Relaxed structures from a DFT study of an O vacancy near the interface of HfO2/SiO2 on Si(001)

They can include metastable forms and reference structures, such as a clean host or a free molecule. Learned potentials proposed many of the starting structures, and made any amorphous part.

A reaction's end (ClH5Hf33O129Si122), relaxed in r2SCAN:
290
Lattice="10.8885 0 0 0 10.8885 0 1.0762 -0.3654 37.9438" pbc="T T T"
O 2.865 2.734 0.157
O 8.327 8.119 0.202
Si 9.475 9.27 0.232
Si 4.048 3.857 0.264
Si 2.018 7.049 0.349
Si 1.602 1.735 0.404
Si 4.118 9.393 0.396
Si 7.526 1.799 0.542
Si 7.21 6.972 0.472
Si 9.198 3.583 0.583
Si 0.256 8.151 1.516
Si 2.841 0.056 1.596
Si 5.692 2.785 1.632
Si 8.504 0.024 1.691
Si 3.046 5.469 1.699
Si 5.646 8.2 1.722
Si 0.113 2.77 1.839
Si 8.321 5.387 1.776
Si 4.287 1.383 2.955
Si 1.576 4.165 3.049
Si 9.798 6.8 2.973
Si 1.543 9.533 2.976
Si 7.05 9.579 3.022
Si 6.941 4.107 3.14
Si 4.356 6.81 3.109
Si 9.796 1.3 3.176
Si 8.418 8.172 4.346
Si 5.644 0.032 4.363
Si 2.943 2.744 4.354
Si 8.363 2.711 4.423
Si 0.228 5.496 4.418
Si 2.925 8.195 4.366
Si 5.659 5.474 4.514
Si 0.272 10.842 4.472
Si 4.298 9.549 5.744
Si 1.62 1.379 5.768
Si 6.994 1.368 5.763
Si 4.263 4.088 5.781
Si 9.748 4.097 5.755
Si 7.072 6.843 5.786
Si 1.58 6.852 5.763
Si 9.748 9.505 5.773
Si 2.964 0.025 7.141
Si 8.376 0.003 7.096
Si 0.228 2.735 7.114
Si 5.649 2.736 7.117
Si 2.922 5.479 7.115
Si 8.407 5.455 7.144
Si 0.217 8.168 7.142
Si 5.674 8.199 7.121
Si 4.328 1.388 8.505
Si 9.729 1.368 8.46
Si 1.576 4.123 8.476
Si 7.01 4.088 8.479
Si 4.305 6.816 8.475
Si 9.757 6.816 8.517
Si 1.58 9.537 8.48
Si 7.041 9.555 8.489
Si 11.07 -0.012 9.816
Si 8.355 2.712 9.836
Si 2.972 2.793 9.821
Si 5.659 5.45 9.844
Si 2.96 8.188 9.839
Si 5.708 0.036 9.853
Si 11.111 5.456 9.867
Si 8.379 8.181 9.863
Si 1.581 1.389 11.056
Si 9.695 4.093 11.171
Si 1.595 6.832 11.207
Si 6.997 6.819 11.21
Si 4.359 9.551 11.178
Si 7.034 1.368 11.282
Si 4.334 4.113 11.264
Si 9.714 9.541 11.252
Si 2.985 0.099 12.393
Si 11.076 2.672 12.4
Si 2.974 5.518 12.592
Si 8.346 5.461 12.562
Si 5.68 8.186 12.611
Si 11.128 8.196 12.57
Si 8.339 -0.036 12.686
Si 5.682 2.735 12.664
Si 1.537 4.046 13.694
Si 1.69 9.626 13.74
Si 4.287 1.315 13.941
Si 9.809 1.335 13.883
Si 9.762 6.799 13.91
Si 7.067 4.096 14.041
Si 4.233 6.961 14.042
Si 6.964 9.503 14.145
Si 0.561 0.211 15.139
Si 2.63 2.533 15.062
Si 10.968 5.183 15.083
Si 8.783 2.929 15.212
Si 5.803 5.72 15.237
Si 3.262 8.803 15.265
Si 5.09 10.42 15.289
H 7.082 6.798 15.401
Si 8.302 7.916 15.395
O 1.571 1.41 15.607
O 9.874 4.081 15.663
H 0.873 5.828 16.148
O 3.07 3.39 16.365
O 8.296 2.101 16.526
O 11.126 10.27 16.508
H 5.409 -0.026 16.672
O 2.407 8.69 16.674
O 5.318 5.626 16.767
O 8.765 7.98 16.951
Si 1.212 9.424 17.53
O 6.513 3.548 17.579
Si 2.643 3.439 17.94
Si 7.886 2.747 17.973
O 10.075 5.931 17.959
O 1.117 4.033 18.074
Si 5.437 4.657 18.084
Si 9.737 7.491 18.213
O 11.122 8.318 18.176
O 9.24 3.53 18.438
O 2.745 1.954 18.541
O 3.919 4.275 18.532
O 1.873 10.367 18.645
Si 10.533 4.521 18.657
O 7.393 1.685 19.045
Cl 4.794 8.164 19.004
O 6.188 5.356 19.299
Si 2.094 0.839 19.518
O 8.966 7.724 19.619
O 0.633 1.441 19.907
O 6.763 10.221 20.042
O 10.713 4.766 20.22
Si 7.582 0.68 20.306
O 9.195 0.431 20.365
O 2.96 0.592 20.84
Si 6.401 5.111 20.882
Si 10.452 1.133 21.062
Hf 5.855 8.786 21.063
O 7.838 4.48 21.227
Si 9.115 8.014 21.228
O 5.245 4.098 21.431
O 6.301 6.6 21.519
O 10.276 8.989 21.599
O 7.162 1.33 21.709
O 3.264 5.766 21.685
Hf 9.742 4.512 21.883
O 10.091 2.477 21.956
O 7.723 8.53 21.958
O 9.296 6.607 22.076
O 1.554 7.725 22.121
O 4.169 8.248 22.094
O 2.812 3.145 22.161
Si 3.866 4.351 22.207
O 11.072 0.306 22.306
Si 2.996 7.175 22.421
O 5.257 10.393 22.521
Hf 3.177 1 22.783
Hf 0.666 9.239 23.109
O 11.321 4.871 23.167
Hf 7.525 6.656 23.314
O 2.537 9.975 23.311
Hf 6.531 0.847 23.513
O 4.883 2.005 23.592
O 1.614 1.802 23.765
O 6.467 4.998 23.834
O 3.83 4.575 23.866
Hf 10.446 1.537 23.968
O 8.43 1.977 24.049
O 8.869 4.862 23.957
O 3.294 7.151 24.091
O 5.864 7.576 24.125
Hf 4.466 9.179 24.076
Hf 1.839 3.815 24.189
O 11.451 7.824 24.647
O 10.623 10.582 24.717
Hf 10.414 6.041 24.752
O 8.701 7.444 24.788
O 6.256 10.111 24.83
Hf 7.514 3.594 25.008
Hf 5.027 5.897 25.01
O 3.743 0.34 25.052
O 10.993 3.075 25.261
O 6.56 1.645 25.534
O 1.35 5.473 25.513
Hf 4.53 2.204 25.716
O 2.706 3.018 25.926
O 5.591 3.997 25.952
Hf 2.15 7.312 26.001
O 3.7 8.774 26
O 6.687 6.254 26.36
O 3.749 6.011 26.532
O 8.596 9.756 26.52
O 9.751 5.985 26.621
Hf 6.815 -0.251 26.709
O 1.446 0.768 26.835
Hf 8.275 7.573 26.779
Hf 10.517 10.409 26.773
O 7.986 3.735 26.913
O 1.265 9.108 26.863
Hf 3.02 10.465 26.874
O 9.921 1.441 27.024
Hf 0.933 2.71 27.157
O 4.676 0.887 27.357
O 6.467 8.823 27.545
Hf 6.497 4.895 27.905
O 9.96 7.929 28.025
O 1.942 6.905 28.085
O 7.254 1.105 28.176
O 10.373 3.896 28.209
O 2.219 3.794 28.337
Hf 8.862 2.471 28.363
O 4.887 3.656 28.477
Hf 3.367 5.472 28.501
O 8.009 6.148 28.578
Hf 9.938 5.842 28.747
O 2.768 9.709 28.846
O 5.213 6.383 28.865
O 10.611 10.325 28.866
Hf 0.825 8.5 28.962
Hf 5.583 1.847 29.192
O 0.922 1.853 29.354
O 7.286 3.436 29.406
Hf 5.752 8.329 29.375
O 5.388 10.479 29.674
O 3.714 1.492 29.91
O 11.053 6.929 30.119
Hf 2.352 2.961 30.201
O 9.265 1.858 30.271
O 2.895 5.107 30.397
O 7.371 8.217 30.359
Hf 3.573 10.347 30.508
Hf 10.888 0.479 30.572
O 9.526 4.641 30.754
O 4.389 8.459 30.887
O 0.934 9.351 30.875
O 5.847 2.471 31.244
Hf 7.917 3.221 31.381
O 1.934 0.845 31.616
O 1.051 3.674 31.663
Si 7.703 8.4 31.926
Si 10.571 4.488 31.964
O 3.499 3.369 32.078
O 7.066 4.906 32.077
Hf 11.157 7.853 32.112
O 9.164 7.839 32.197
O 9.879 0.072 32.276
O 2.385 7.2 32.262
O 7.451 9.943 32.324
Si 4.826 2.581 32.51
Hf 2.505 5.171 32.454
O 7.814 1.7 32.646
O 11.226 5.803 32.626
O 6.497 7.576 32.744
O 3.204 9.825 32.708
Si 8.409 0.234 32.919
O 4.249 1.11 32.916
O 4.72 5.931 32.949
Hf 4.051 7.942 32.937
Si 2.739 0.461 32.996
O 9.766 3.579 33.081
Si 6.37 5.925 33.081
O 5.44 3.302 33.846
O 11.198 8.703 33.918
O 1.92 0.766 34.324
O 2.428 5.187 34.428
O 7.184 5.829 34.501
O 8.268 0.055 34.55
Si 9.982 3.431 34.73
O 3.416 7.614 34.816
O 11.505 2.876 35.09
O 9.258 7.458 35.247
O 8.791 2.505 35.28
O 9.635 4.904 35.297
Si 10.758 8.128 35.343
Si 1.954 1.948 35.438
O 3.486 2.53 35.35
Si 5.112 2.786 35.364
Si 2.442 6.451 35.427
O 6.199 1.562 35.534
Si 8.482 6.052 35.458
Si 7.812 1.233 35.55
O 11.827 6.982 35.749
O 5.441 3.799 36.611
O 10.801 9.223 36.587
O 1.862 1.262 36.913
O 2.876 5.884 36.9
O 7.859 5.995 36.967
O 8.153 0.768 37.059
H 5.846 9.602 37.134
H 10.778 3.654 37.211
O 4.11 7.893 37.876

A reaction's end (ClH5Hf33O129Si122), relaxed in HSE06:
290
Lattice="10.8885 0 0 0 10.8885 0 1.0762 -0.3654 37.9438" pbc="T T T"
O 2.855 2.726 0.162
O 8.318 8.115 0.212
Si 4.035 3.846 0.285
Si 9.464 9.264 0.256
Si 1.597 1.726 0.421
Si 2.007 7.053 0.369
Si 4.102 9.393 0.418
Si 7.201 6.973 0.49
Si 7.51 1.795 0.574
Si 9.175 3.572 0.614
Si 0.243 8.147 1.537
Si 2.829 0.054 1.617
Si 8.487 0.015 1.709
Si 5.674 2.78 1.655
Si 3.031 5.464 1.709
Si 5.632 8.197 1.735
Si 0.102 2.762 1.848
Si 8.306 5.386 1.792
Si 4.27 1.381 2.973
Si 9.782 6.796 2.987
Si 1.526 9.533 2.991
Si 7.032 9.574 3.037
Si 1.56 4.162 3.058
Si 4.342 6.806 3.118
Si 9.783 1.295 3.185
Si 6.924 4.108 3.152
Si 5.627 0.029 4.372
Si 2.924 2.744 4.364
Si 8.348 2.71 4.425
Si 0.211 5.492 4.426
Si 2.911 8.193 4.372
Si 8.399 8.167 4.356
Si 5.645 5.474 4.525
Si 0.256 10.84 4.484
Si 4.28 9.549 5.75
Si 1.603 1.379 5.777
Si 6.977 1.369 5.763
Si 4.247 4.088 5.782
Si 9.731 4.096 5.76
Si 7.055 6.843 5.798
Si 1.563 6.852 5.764
Si 9.728 9.502 5.775
Si 2.947 0.026 7.146
Si 8.357 0.002 7.089
Si 0.21 2.736 7.118
Si 5.632 2.738 7.113
Si 2.906 5.479 7.109
Si 5.653 8.201 7.126
Si 11.087 8.168 7.14
Si 8.393 5.453 7.151
Si 4.31 1.395 8.502
Si 9.708 1.363 8.451
Si 1.563 4.128 8.469
Si 6.992 4.085 8.476
Si 4.279 6.817 8.472
Si 9.745 6.819 8.519
Si 1.556 9.537 8.477
Si 7.021 9.563 8.485
Si 5.691 0.049 9.847
Si 11.044 -0.013 9.809
Si 8.336 2.701 9.825
Si 2.954 2.8 9.816
Si 5.636 5.452 9.83
Si 2.928 8.186 9.835
Si 11.112 5.463 9.862
Si 8.359 8.188 9.85
Si 1.556 1.393 11.041
Si 9.689 4.089 11.131
Si 4.335 9.553 11.147
Si 1.58 6.838 11.231
Si 6.972 6.826 11.182
Si 9.688 9.547 11.246
Si 7.017 1.372 11.289
Si 4.314 4.123 11.257
Si 2.959 0.095 12.362
Si 11.057 2.68 12.386
Si 8.345 5.459 12.493
Si 2.99 5.541 12.61
Si 5.649 8.2 12.572
Si 11.071 8.186 12.578
Si 8.305 -0.054 12.692
Si 5.676 2.766 12.657
Si 1.519 4.072 13.671
Si 1.653 9.627 13.711
Si 4.272 1.318 13.89
Si 9.767 1.351 13.865
Si 9.653 6.812 13.901
Si 7.04 4.188 14.002
Si 4.298 6.954 14.059
Si 6.954 9.434 14.135
Si 2.616 2.533 15.004
Si 10.914 5.211 15.026
Si 0.537 0.235 15.096
Si 8.734 2.989 15.146
Si 3.241 8.798 15.209
Si 5.071 10.408 15.215
Si 6.114 6.011 15.254
Si 7.993 7.633 15.405
O 1.551 1.429 15.562
O 9.852 4.093 15.636
H 0.804 5.85 16.109
O 3.087 3.343 16.337
O 8.207 2.204 16.483
O 11.12 10.319 16.488
H 5.372 -0.034 16.604
O 2.391 8.701 16.642
O 5.456 5.642 16.739
O 8.63 7.83 16.94
Si 1.179 9.425 17.473
Si 2.653 3.405 17.891
O 6.611 3.626 17.889
Si 7.973 2.736 17.988
Si 5.422 4.667 17.996
O 10.084 5.915 18.008
O 1.166 4.05 18.075
Si 9.678 7.476 18.148
O 11.047 8.332 18.088
O 9.347 3.464 18.447
O 2.737 1.941 18.543
O 3.94 4.256 18.472
O 1.847 10.332 18.635
Si 10.586 4.515 18.656
O 7.517 1.591 18.988
Cl 4.835 8.132 19.034
O 5.983 5.567 19.317
H 5.601 6.525 19.284
Si 2.076 0.808 19.488
O 8.959 7.738 19.602
O 0.618 1.403 19.901
O 6.747 10.22 20.039
O 10.756 4.733 20.231
Si 7.604 0.66 20.297
O 9.195 0.356 20.444
O 2.944 0.583 20.822
Si 6.405 5.111 20.933
Si 10.459 1.103 21.068
O 7.837 4.45 21.058
Hf 5.899 8.849 21.147
Si 9.124 7.992 21.201
O 5.239 4.099 21.404
O 6.326 6.598 21.529
O 10.283 8.937 21.642
O 7.143 1.333 21.677
O 3.292 5.785 21.68
O 10.089 2.455 21.949
Hf 9.745 4.499 21.853
O 9.252 6.572 22.035
O 7.748 8.529 21.971
O 2.814 3.158 22.149
O 1.575 7.724 22.138
O 4.186 8.254 22.098
Si 3.861 4.359 22.2
O 11.093 0.292 22.316
Si 3.017 7.187 22.43
O 5.311 10.367 22.525
Hf 3.151 1.009 22.755
Hf 0.68 9.235 23.122
O 11.296 4.849 23.161
O 2.561 9.978 23.304
Hf 7.548 6.687 23.352
Hf 6.549 0.868 23.506
O 4.869 1.978 23.572
O 1.612 1.816 23.745
O 3.836 4.58 23.85
O 6.473 5.013 23.802
O 8.859 4.884 23.945
Hf 10.452 1.542 23.963
O 8.427 1.995 24.036
O 3.316 7.159 24.096
O 5.875 7.593 24.132
Hf 4.463 9.196 24.101
Hf 1.839 3.822 24.192
O 11.465 7.82 24.657
O 10.633 10.597 24.722
Hf 10.423 6.036 24.758
O 8.736 7.456 24.797
O 6.261 10.141 24.834
Hf 7.51 3.612 25.012
Hf 5.036 5.896 25.007
O 3.747 0.329 25.066
O 11.004 3.069 25.261
O 6.561 1.668 25.513
O 1.364 5.474 25.493
Hf 4.529 2.192 25.702
O 2.71 3.016 25.912
O 5.59 4.001 25.924
Hf 2.162 7.312 26.013
O 3.702 8.778 26.011
O 6.713 6.245 26.337
O 3.76 6.016 26.528
O 8.611 9.762 26.527
O 9.768 5.988 26.624
Hf 6.828 -0.245 26.716
O 1.459 0.769 26.843
Hf 8.296 7.578 26.797
Hf 10.533 10.422 26.783
O 7.983 3.739 26.914
O 1.277 9.113 26.873
Hf 3.025 10.465 26.899
O 9.936 1.451 27.037
Hf 0.94 2.708 27.171
O 4.689 0.897 27.349
O 6.492 8.83 27.549
Hf 6.513 4.908 27.908
O 9.972 7.923 28.031
O 1.957 6.905 28.082
O 7.258 1.123 28.164
O 10.38 3.903 28.209
O 2.235 3.787 28.336
Hf 8.869 2.48 28.374
O 4.909 3.674 28.47
Hf 3.382 5.467 28.506
O 8.02 6.165 28.567
Hf 9.951 5.846 28.759
O 5.222 6.397 28.855
O 2.777 9.716 28.866
O 10.624 10.322 28.864
Hf 0.835 8.502 28.973
Hf 5.592 1.862 29.195
O 0.925 1.859 29.359
O 7.297 3.446 29.41
Hf 5.765 8.342 29.385
O 5.4 10.49 29.659
O 3.727 1.505 29.903
O 11.068 6.927 30.115
Hf 2.356 2.966 30.212
O 9.266 1.857 30.265
O 2.903 5.097 30.391
O 7.377 8.231 30.37
Hf 3.599 10.365 30.523
Hf 10.891 0.477 30.578
O 9.543 4.635 30.767
O 4.413 8.483 30.895
O 0.912 9.351 30.879
O 5.854 2.48 31.246
Hf 7.926 3.228 31.396
O 1.942 0.842 31.609
O 1.065 3.68 31.672
Si 7.718 8.405 31.936
Si 10.586 4.487 31.98
O 3.511 3.376 32.073
O 7.075 4.908 32.092
Hf 11.166 7.855 32.135
O 9.177 7.839 32.185
O 9.884 0.086 32.277
O 2.404 7.205 32.26
O 7.472 9.944 32.337
Si 4.831 2.583 32.514
Hf 2.521 5.179 32.465
O 7.825 1.7 32.637
O 11.246 5.806 32.62
O 6.516 7.579 32.749
O 3.208 9.832 32.701
Si 8.42 0.24 32.932
O 4.249 1.107 32.886
Si 2.74 0.465 32.997
O 4.739 5.947 32.954
Hf 4.063 7.949 32.955
O 9.785 3.584 33.097
Si 6.387 5.933 33.096
O 5.432 3.291 33.854
O 11.186 8.703 33.929
O 1.921 0.774 34.317
O 2.445 5.209 34.427
O 7.195 5.837 34.51
O 8.275 0.065 34.556
Si 9.993 3.43 34.752
O 3.426 7.624 34.816
O 11.515 2.874 35.102
O 3.49 2.513 35.345
O 8.801 2.498 35.275
O 9.632 4.899 35.307
O 9.267 7.45 35.253
Si 5.114 2.775 35.38
Si 2.454 6.464 35.44
Si 10.758 8.131 35.363
O 6.208 1.559 35.526
Si 1.959 1.938 35.454
Si 8.486 6.052 35.481
Si 7.82 1.236 35.567
O 11.838 6.99 35.736
O 5.435 3.78 36.626
O 10.8 9.212 36.607
O 1.871 1.245 36.916
O 2.877 5.902 36.907
O 7.858 6 36.977
O 8.151 0.784 37.073
H 10.73 3.625 37.227
H 5.824 9.601 37.151
O 4.091 7.9 37.896

A reaction's end (ClH5Hf33O129Si122), relaxed in HSE06:
290
Lattice="10.8885 0 0 0 10.8885 0 1.0762 -0.3654 37.9438" pbc="T T T"
O 2.831 2.722 0.161
O 8.29 8.115 0.212
Si 4.012 3.841 0.29
Si 9.442 9.259 0.262
Si 1.573 1.722 0.42
Si 1.98 7.045 0.371
Si 4.074 9.387 0.423
Si 7.178 6.969 0.493
Si 7.486 1.791 0.575
Si 9.149 3.568 0.618
Si 0.214 8.136 1.541
Si 2.798 0.047 1.619
Si 8.459 0.009 1.71
Si 5.646 2.769 1.656
Si 3.001 5.455 1.712
Si 5.603 8.187 1.736
Si 0.074 2.753 1.849
Si 8.276 5.38 1.797
Si 4.238 1.374 2.975
Si 9.751 6.79 2.993
Si 1.494 9.525 2.993
Si 7.001 9.568 3.036
Si 1.528 4.154 3.059
Si 4.31 6.798 3.12
Si 9.752 1.288 3.187
Si 6.891 4.1 3.153
Si 5.593 0.02 4.37
Si 2.89 2.735 4.365
Si 8.314 2.7 4.425
Si 0.177 5.482 4.428
Si 2.876 8.183 4.373
Si 8.365 8.161 4.359
Si 5.606 5.461 4.525
Si 0.22 10.829 4.486
Si 4.245 9.54 5.747
Si 1.566 1.37 5.775
Si 6.94 1.359 5.763
Si 4.208 4.078 5.789
Si 9.693 4.087 5.759
Si 1.527 6.843 5.765
Si 7.015 6.832 5.792
Si 9.692 9.494 5.783
Si 2.909 0.013 7.14
Si 8.315 -0.007 7.094
Si 5.594 2.726 7.117
Si 11.057 2.724 7.114
Si 8.352 5.446 7.144
Si 2.862 5.467 7.115
Si 5.611 8.185 7.12
Si 11.05 8.154 7.145
Si 4.271 1.376 8.501
Si 9.664 1.361 8.453
Si 1.512 4.114 8.472
Si 6.951 4.084 8.473
Si 4.231 6.812 8.473
Si 9.701 6.802 8.519
Si 1.52 9.53 8.476
Si 6.982 9.537 8.479
Si 5.645 0.011 9.836
Si 10.999 -0.025 9.799
Si 8.299 2.714 9.827
Si 2.905 2.78 9.807
Si 5.593 5.451 9.825
Si 2.879 8.175 9.844
Si 11.051 5.44 9.871
Si 8.323 8.171 9.854
Si 1.501 1.379 11.034
Si 6.981 1.347 11.24
Si 4.26 4.116 11.231
Si 9.634 4.087 11.18
Si 1.504 6.831 11.225
Si 6.937 6.809 11.188
Si 4.291 9.533 11.164
Si 9.663 9.528 11.244
Si 2.886 0.071 12.356
Si 11.017 2.656 12.408
Si 5.606 2.707 12.58
Si 2.908 5.52 12.577
Si 8.286 5.472 12.554
Si 5.637 8.187 12.586
Si 11.002 8.158 12.614
Si 8.292 -0.036 12.652
Si 1.45 4.076 13.689
Si 1.619 9.587 13.732
Si 4.187 1.329 13.847
Si 9.764 1.3 13.9
Si 6.986 4.04 13.942
Si 4.213 6.935 14.003
Si 9.543 6.864 14.003
Si 6.927 9.518 14.096
Si 2.568 2.546 15.016
Si 10.833 5.225 15.029
Si 0.546 0.181 15.161
Si 8.704 2.935 15.156
Si 5.792 5.664 15.157
H 7.091 6.563 15.226
Si 3.274 8.801 15.19
Si 5.038 10.466 15.167
O 1.524 1.42 15.577
O 9.771 4.093 15.626
Si 8.037 8.003 15.648
H 0.76 5.816 16.112
O 3.072 3.332 16.348
H 5.298 0.095 16.534
O 8.193 2.161 16.498
O 11.227 10.262 16.577
O 5.304 5.437 16.683
O 2.521 8.68 16.666
O 9.116 8.035 16.896
Cl 6.375 8.269 17.065
Si 1.337 9.392 17.537
Si 2.648 3.404 17.907
O 6.537 3.537 17.883
Si 7.92 2.707 17.996
O 10.127 5.914 18.034
O 1.131 3.994 18.059
Si 5.404 4.661 18.091
Si 9.901 7.503 18.214
O 11.321 8.268 18.266
O 9.288 3.471 18.454
O 3.893 4.253 18.536
O 2.744 1.94 18.559
Si 10.568 4.479 18.651
O 2.031 10.309 18.671
O 7.524 1.515 18.981
O 6.008 5.556 19.29
Si 2.131 0.802 19.51
O 9.094 7.756 19.626
O 0.627 1.306 19.889
O 6.728 10.098 19.994
O 10.769 4.681 20.228
Si 7.598 0.56 20.266
O 9.194 0.273 20.448
Si 6.417 5.181 20.812
O 2.993 0.622 20.856
Si 10.458 1.047 21.056
O 7.857 4.528 21.101
Si 9.239 7.989 21.227
Hf 6.036 8.8 21.278
O 5.3 4.164 21.435
O 6.402 6.654 21.506
O 10.379 8.961 21.644
O 7.138 1.224 21.654
O 3.282 5.775 21.673
Hf 9.749 4.465 21.837
O 10.079 2.415 21.914
O 4.193 8.242 21.888
O 7.882 8.546 22.03
O 9.355 6.573 22.066
O 1.595 7.725 22.148
O 2.873 3.167 22.178
Si 3.914 4.383 22.2
O 11.124 0.295 22.329
Si 3.053 7.205 22.374
O 5.474 10.255 22.575
Hf 3.163 1.056 22.777
Hf 0.742 9.25 23.136
O 11.309 4.821 23.159
Hf 7.607 6.638 23.324
O 2.642 9.975 23.279
Hf 6.614 0.856 23.53
O 4.921 1.94 23.57
O 1.622 1.839 23.74
O 6.5 5.015 23.832
O 3.871 4.612 23.855
Hf 10.474 1.556 23.953
O 8.443 1.994 24.018
O 8.885 4.874 23.951
O 3.381 7.222 24.046
O 5.914 7.612 24.054
Hf 4.485 9.201 24.121
Hf 1.874 3.847 24.189
Hf 10.452 6.046 24.735
O 11.495 7.839 24.663
O 10.67 10.621 24.731
O 8.754 7.447 24.784
O 6.246 10.165 24.901
Hf 7.53 3.616 25.023
Hf 5.072 5.927 24.997
O 3.738 0.348 25.075
O 11.03 3.077 25.265
O 6.6 1.688 25.53
O 1.402 5.497 25.467
Hf 4.562 2.198 25.709
O 2.742 3.022 25.904
O 5.613 4.018 25.939
Hf 2.187 7.329 26.015
O 3.736 8.788 26.023
O 6.722 6.279 26.337
O 3.782 6.037 26.514
O 8.636 9.774 26.522
O 9.809 6.005 26.61
Hf 6.855 -0.235 26.76
Hf 8.326 7.588 26.785
Hf 10.554 10.438 26.789
O 1.481 0.783 26.859
O 8.009 3.763 26.92
O 1.307 9.131 26.875
Hf 3.046 10.482 26.911
O 9.951 1.464 27.048
Hf 0.959 2.72 27.165
O 4.715 0.912 27.354
O 6.529 8.836 27.569
Hf 6.532 4.926 27.903
O 9.999 7.94 28.023
O 1.969 6.912 28.071
O 7.281 1.147 28.189
O 10.407 3.921 28.208
O 2.259 3.793 28.327
Hf 8.894 2.505 28.386
O 4.927 3.693 28.475
Hf 3.401 5.474 28.497
O 8.047 6.181 28.551
Hf 9.978 5.864 28.75
O 5.237 6.408 28.852
O 2.795 9.726 28.877
O 10.643 10.335 28.868
Hf 0.855 8.517 28.977
Hf 5.611 1.889 29.206
O 0.936 1.874 29.361
O 7.314 3.469 29.415
Hf 5.782 8.346 29.394
O 5.42 10.498 29.657
O 3.744 1.519 29.903
O 11.086 6.942 30.113
Hf 2.367 2.979 30.208
O 9.284 1.876 30.274
O 2.91 5.114 30.38
O 7.39 8.222 30.379
Hf 3.624 10.379 30.528
Hf 10.906 0.49 30.584
O 9.555 4.653 30.763
O 4.43 8.496 30.904
O 0.918 9.364 30.884
O 5.866 2.498 31.251
Hf 7.941 3.246 31.403
O 1.954 0.854 31.606
O 1.076 3.694 31.669
Si 7.727 8.41 31.944
Si 10.596 4.501 31.977
O 3.521 3.393 32.065
O 7.082 4.924 32.092
Hf 11.174 7.869 32.14
O 9.185 7.846 32.195
O 9.893 0.097 32.279
O 2.412 7.221 32.261
O 7.481 9.953 32.329
Si 4.838 2.6 32.516
Hf 2.531 5.195 32.46
O 7.831 1.709 32.634
O 11.256 5.819 32.618
O 3.219 9.846 32.704
O 6.522 7.591 32.761
Si 8.426 0.25 32.929
O 4.255 1.123 32.882
O 4.742 5.959 32.949
Si 2.747 0.478 32.996
Hf 4.069 7.962 32.964
O 9.788 3.598 33.09
Si 6.389 5.943 33.098
O 5.43 3.307 33.859
O 11.185 8.714 33.936
O 1.92 0.782 34.311
O 2.449 5.215 34.42
O 7.19 5.84 34.514
O 8.272 0.07 34.552
Si 9.99 3.437 34.748
O 3.427 7.627 34.821
O 11.511 2.881 35.097
O 3.484 2.517 35.343
O 8.797 2.504 35.265
O 9.629 4.904 35.304
O 9.262 7.453 35.254
Si 5.107 2.782 35.382
Si 2.451 6.466 35.439
Si 10.753 8.134 35.366
O 6.202 1.566 35.517
Si 1.952 1.944 35.452
Si 8.482 6.055 35.483
Si 7.814 1.242 35.561
O 11.834 6.992 35.73
O 5.423 3.778 36.634
O 10.789 9.209 36.614
O 1.856 1.246 36.91
O 2.863 5.895 36.905
O 7.848 5.995 36.976
O 8.141 0.789 37.066
H 10.7 3.619 37.228
H 5.794 9.596 37.156
O 4.059 7.897 37.901
